Relaxed structures from a DFT study of a free-standing (-101) film of 8 cation layers cut from monoclinic (P21/c) HfO2; with 3 H2O taken up on each face per 35 Å² cell

They can include metastable forms, forms that only their symmetry keeps from distorting, and reference structures, such as a clean host or a free molecule. Many lattices were held, and may come from another functional. Learned potentials proposed many of the starting structures, and made any amorphous part.

A film (12 H, 16 Hf and 38 O atoms), relaxed in r2SCAN+rVV10:
66
Lattice="5.1829 0 0 0 6.6928 0 0 0 33.4" pbc="T T F"
H 1.235 2.925 6.994
H 4.593 2.963 7.746
O 3.664 3.35 7.74
O 0.961 2.449 7.784
H 3.835 4.333 7.836
H 4.453 6.474 7.803
O 4.233 5.789 8.441
H 0.688 5.118 8.707
O 1.62 4.862 8.879
H 4.642 1.48 9.074
Hf 2.231 2.844 9.395
O 3.945 1.415 9.747
O 1.494 0.915 9.821
Hf 2.853 6.108 9.992
O 3.474 4.171 10.518
O 0.877 3.073 10.874
Hf 0.274 1.123 11.492
O 1.255 5.818 11.632
O 3.918 6.353 11.805
Hf 4.928 4.347 11.968
O 4.27 2.425 12.576
O 1.698 1.305 12.882
Hf 2.359 6.058 13.445
O 1.327 4.086 13.592
O 3.847 4.587 13.821
Hf 2.812 2.61 13.989
O 3.473 0.669 14.591
O 0.87 6.253 14.809
Hf 0.222 4.323 15.418
O 1.255 2.351 15.571
O 3.926 2.837 15.813
Hf 4.966 0.857 15.962
O 4.325 5.617 16.59
O 1.736 4.517 16.768
Hf 2.374 2.583 17.397
O 1.338 0.611 17.54
O 3.848 1.091 17.795
Hf 2.805 5.81 17.942
O 3.447 3.877 18.569
O 0.858 2.776 18.742
Hf 0.215 0.843 19.37
O 1.261 5.572 19.522
O 3.934 6.041 19.773
Hf 4.969 4.073 19.911
O 4.329 2.141 20.539
O 1.751 1.021 20.712
Hf 2.411 5.806 21.366
O 1.392 3.856 21.452
O 3.896 4.304 21.769
Hf 2.781 2.305 21.887
O 3.521 0.421 22.522
O 0.967 5.948 22.817
O 1.133 2.089 23.31
Hf 0.317 4.03 23.295
O 3.902 2.646 23.759
Hf 4.971 0.63 23.947
H 3.262 2.859 24.457
O 4.365 5.285 24.52
H 3.438 5.065 24.727
O 1.759 4.272 24.853
H 1.511 5.84 25.381
O 1.347 0.126 25.48
H 2.258 0.546 25.497
H 1.654 3.666 25.596
O 3.86 1.021 25.655
H 4.135 0.487 26.406

A film (12 H, 16 Hf and 38 O atoms), relaxed in r2SCAN+rVV10:
66
Lattice="5.1829 0 0 0 6.6928 0 0 0 33.4" pbc="T T F"
H 1.532 2.978 6.982
O 1.259 2.44 7.731
H 4.236 6.482 7.795
H 4.84 2.913 7.893
O 3.93 3.334 7.912
H 4.094 4.313 8.012
O 4.343 5.878 8.539
H 0.839 5.087 8.661
H 0.663 0.601 8.928
O 1.767 4.868 8.866
Hf 2.369 2.83 9.441
O 1.302 0.815 9.627
O 3.714 1.371 10.079
Hf 2.898 6.122 10.094
O 3.542 4.203 10.577
O 0.913 3.039 10.86
Hf 0.179 1.154 11.499
O 1.293 5.85 11.614
O 3.973 6.297 11.938
Hf 4.993 4.346 12.021
O 4.341 2.436 12.684
O 1.737 1.32 12.837
Hf 2.367 6.081 13.474
O 1.335 4.114 13.607
O 3.84 4.58 13.866
Hf 2.794 2.617 14.015
O 3.424 0.681 14.658
O 0.828 6.28 14.798
Hf 0.201 4.345 15.439
O 1.242 2.375 15.579
O 3.92 2.849 15.848
Hf 4.959 0.878 15.987
O 4.338 5.633 16.634
O 1.745 4.545 16.765
Hf 2.368 2.607 17.412
O 1.328 0.636 17.551
O 3.833 1.109 17.82
Hf 2.793 5.833 17.961
O 3.42 3.898 18.6
O 0.833 2.804 18.741
Hf 0.203 0.868 19.384
O 1.25 5.598 19.534
O 3.926 6.063 19.792
Hf 4.959 4.097 19.925
O 4.329 2.165 20.562
O 1.749 1.049 20.716
Hf 2.402 5.831 21.379
O 1.382 3.881 21.462
O 3.885 4.328 21.784
Hf 2.771 2.331 21.9
O 3.506 0.446 22.538
O 0.953 5.975 22.824
O 1.124 2.114 23.32
Hf 0.307 4.056 23.305
O 3.894 2.67 23.772
Hf 4.961 0.655 23.959
H 3.254 2.884 24.471
O 4.358 5.31 24.533
H 3.431 5.091 24.739
O 1.751 4.298 24.861
H 1.503 5.866 25.39
O 1.339 0.152 25.488
H 2.25 0.572 25.507
H 1.645 3.693 25.605
O 3.851 1.045 25.668
H 4.125 0.508 26.418

A film (12 H, 16 Hf and 38 O atoms), relaxed in r2SCAN+rVV10:
66
Lattice="5.1829 0 0 0 6.6928 0 0 0 33.3" pbc="T T F"
H 3.732 3.135 7.011
H 1.382 1.623 7.357
O 1.512 2.564 7.516
H 1.744 4.901 7.741
H 5.117 2.941 7.772
O 4.17 3.292 7.856
H 4.607 5.098 8.297
O 4.397 6.032 8.495
O 1.892 4.832 8.686
H 0.038 6.526 8.744
Hf 2.387 2.78 9.426
O 1.306 0.821 9.558
O 3.744 1.356 9.986
Hf 2.791 6.182 10.057
O 3.481 4.194 10.519
O 0.889 3.071 10.741
Hf 0.202 1.137 11.347
O 1.277 5.827 11.523
O 3.962 6.297 11.837
Hf 4.956 4.336 11.934
O 4.34 2.429 12.572
O 1.742 1.309 12.723
Hf 2.362 6.075 13.391
O 1.327 4.104 13.515
O 3.831 4.576 13.776
Hf 2.797 2.605 13.906
O 3.424 0.674 14.559
O 0.831 6.271 14.712
Hf 0.203 4.331 15.347
O 1.245 2.361 15.489
O 3.919 2.84 15.745
Hf 4.954 0.872 15.892
O 4.323 5.627 16.525
O 1.726 4.531 16.691
Hf 2.364 2.596 17.321
O 1.324 0.617 17.471
O 3.834 1.103 17.717
Hf 2.803 5.823 17.868
O 3.448 3.892 18.48
O 0.867 2.786 18.689
Hf 0.21 0.844 19.296
O 1.245 5.56 19.463
O 3.908 6.061 19.695
Hf 4.941 4.089 19.84
O 4.284 2.149 20.407
O 1.672 1.03 20.705
Hf 2.327 5.8 21.316
O 1.317 3.794 21.478
O 3.836 4.33 21.653
Hf 2.856 2.332 21.793
O 3.455 0.38 22.414
O 0.869 5.978 22.761
Hf 0.252 4.04 23.292
O 1.345 2.041 23.536
O 4.077 2.54 23.463
Hf 4.814 0.611 23.889
H 2.042 1.974 24.208
O 4.207 5.285 24.411
H 3.273 5.031 24.578
O 1.639 4.361 24.835
H 1.237 5.817 25.445
O 1.066 0.106 25.542
H 1.995 0.493 25.535
O 3.542 1.005 25.499
H 1.862 3.675 25.472
H 3.817 0.529 26.289
